Relaxed structures: TaNb15

One point defect at a time was put into TaNb15: Ta-on-Nb antisite (site 2 of 7); Nb vacancy (site 4 of 7); Nb vacancy (site 5 of 7). The perfect cell has 32 atoms. Its lattice was held, and the atoms relaxed.

TaNb15 (Cmmm), relaxed in r2SCAN:
{"group": "Cmmm", "cell": {"a": 6.625, "b": 9.309, "c": 9.338}, "sites": [["Nb", "2b", 0, 0.5, 0], ["Nb", "2c", 0, 0.5, 0.5], ["Nb", "2d", 0, 0, 0.5], ["Nb", "4e", 0.25, 0.25, 0], ["Nb", "4f", 0.25, 0.25, 0.5], ["Nb", "8n", 0, 0.2482, 0.2482], ["Nb", "8o", 0.2485, 0.5, 0.251], ["Ta", "2a", 0, 0, 0]]}

TaNb15 (Cmmm), relaxed in PBEsol:
{"group": "Cmmm", "cell": {"a": 6.558, "b": 9.229, "c": 9.262}, "sites": [["Nb", "2b", 0, 0.5, 0], ["Nb", "2c", 0, 0.5, 0.5], ["Nb", "2d", 0, 0, 0.5], ["Nb", "4e", 0.25, 0.25, 0], ["Nb", "4f", 0.25, 0.25, 0.5], ["Nb", "8n", 0, 0.2486, 0.2487], ["Nb", "8o", 0.2487, 0.5, 0.2509], ["Ta", "2a", 0, 0, 0]]}

A neutral Ta-on-Nb antisite (site 2 of 7) in TaNb15 (Cmmm), 32-atom cell, relaxed in r2SCAN:
{"group": "Immm", "cell": {"a": 6.625, "b": 9.309, "c": 18.677}, "sites": [["Nb", "2a", 0, 0, 0], ["Nb", "2b", 0, 0.5, 0.5], ["Nb", "2c", 0, 0, 0.5], ["Nb", "4j", 0, 0.5, 0.2503], ["Nb", "8k", 0.25, 0.25, 0.25], ["Nb", "8l", 0, 0.2483, 0.3741], ["Nb", "8l", 0, 0.25, 0.125], ["Nb", "8m", 0.2491, 0.5, 0.3756], ["Nb", "8m", 0.2495, 0.5, 0.125], ["Nb", "8n", 0.2493, 0.25, 0.5], ["Ta", "2d", 0, 0.5, 0], ["Ta", "4i", 0, 0, 0.2493]]}

A neutral Ta-on-Nb antisite (site 2 of 7) in TaNb15 (Cmmm), 32-atom cell, relaxed in PBEsol:
{"group": "Immm", "cell": {"a": 6.558, "b": 9.229, "c": 18.524}, "sites": [["Nb", "2a", 0, 0, 0], ["Nb", "2b", 0, 0.5, 0.5], ["Nb", "2c", 0, 0, 0.5], ["Nb", "4j", 0, 0.5, 0.2502], ["Nb", "8k", 0.25, 0.25, 0.25], ["Nb", "8l", 0, 0.2486, 0.3743], ["Nb", "8l", 0, 0.25, 0.125], ["Nb", "8m", 0.2492, 0.5, 0.3755], ["Nb", "8m", 0.2496, 0.5, 0.125], ["Nb", "8n", 0.2494, 0.2501, 0.5], ["Ta", "2d", 0, 0.5, 0], ["Ta", "4i", 0, 0, 0.2494]]}

A neutral Nb vacancy (site 4 of 7) in TaNb15 (Cmmm), 32-atom cell, relaxed in r2SCAN:
{"group": "C2/m", "cell": {"a": 11.426, "b": 18.677, "c": 6.625, "beta": 125.44}, "sites": [["Nb", "2a", 0, 0, 0], ["Nb", "2b", 0, 0.5, 0], ["Nb", "2c", 0, 0, 0.5], ["Nb", "4e", 0.25, 0.25, 0], ["Nb", "4f", 0.25, 0.25, 0.5], ["Nb", "4g", 0, 0.251, 0], ["Nb", "4h", 0, 0.2521, 0.5], ["Nb", "4i", 0.2434, 0.5, 0.4981], ["Nb", "8j", 0.0011, 0.1219, 0.7487], ["Nb", "8j", 0.0026, 0.3815, 0.7476], ["Nb", "8j", 0.2449, 0.1273, 0.2457], ["Nb", "8j", 0.2488, 0.3748, 0.2502], ["Ta", "4i", 0.2449, 0.5, 0.9909]]}

A neutral Nb vacancy (site 4 of 7) in TaNb15 (Cmmm), 32-atom cell, relaxed in PBEsol:
{"group": "C2/m", "cell": {"a": 11.322, "b": 18.524, "c": 6.558, "beta": 125.39}, "sites": [["Nb", "2a", 0, 0, 0], ["Nb", "2b", 0, 0.5, 0], ["Nb", "2d", 0, 0.5, 0.5], ["Nb", "4e", 0.25, 0.25, 0], ["Nb", "4f", 0.25, 0.25, 0.5], ["Nb", "4g", 0, 0.2494, 0], ["Nb", "4h", 0, 0.2486, 0.5], ["Nb", "4i", 0.2433, 0, 0.4968], ["Nb", "8j", 0.0009, 0.378, 0.7489], ["Nb", "8j", 0.002, 0.1197, 0.7473], ["Nb", "8j", 0.2463, 0.3731, 0.2475], ["Nb", "8j", 0.2485, 0.1251, 0.2494], ["Ta", "4i", 0.2441, 0, 0.9897]]}

A neutral Nb vacancy (site 5 of 7) in TaNb15 (Cmmm), 32-atom cell, relaxed in r2SCAN:
{"group": "C2/m", "cell": {"a": 11.426, "b": 18.677, "c": 6.625, "beta": 125.44}, "sites": [["Nb", "2a", 0, 0, 0], ["Nb", "2b", 0, 0.5, 0], ["Nb", "2d", 0, 0.5, 0.5], ["Nb", "4f", 0.25, 0.25, 0.5], ["Nb", "4g", 0, 0.25, 0], ["Nb", "4h", 0, 0.2487, 0.5], ["Nb", "4i", 0.2429, 0, 0.4958], ["Nb", "4i", 0.2432, 0, 0.9901], ["Nb", "8j", 0.0014, 0.3771, 0.7493], ["Nb", "8j", 0.0025, 0.1217, 0.7482], ["Nb", "8j", 0.2462, 0.3736, 0.2482], ["Nb", "8j", 0.2482, 0.1242, 0.2496], ["Ta", "4e", 0.25, 0.25, 0]]}

A neutral Nb vacancy (site 5 of 7) in TaNb15 (Cmmm), 32-atom cell, relaxed in PBEsol:
{"group": "C2/m", "cell": {"a": 11.322, "b": 18.524, "c": 6.558, "beta": 125.39}, "sites": [["Nb", "2a", 0, 0, 0], ["Nb", "2b", 0, 0.5, 0], ["Nb", "2c", 0, 0, 0.5], ["Nb", "4f", 0.25, 0.25, 0.5], ["Nb", "4g", 0, 0.2498, 0], ["Nb", "4h", 0, 0.2508, 0.5], ["Nb", "4i", 0.2429, 0.5, 0.4958], ["Nb", "4i", 0.2431, 0.5, 0.9902], ["Nb", "8j", 0.0011, 0.1228, 0.7493], ["Nb", "8j", 0.0019, 0.3777, 0.748], ["Nb", "8j", 0.2475, 0.1259, 0.249], ["Nb", "8j", 0.2481, 0.3758, 0.2493], ["Ta", "4e", 0.25, 0.25, 0]]}
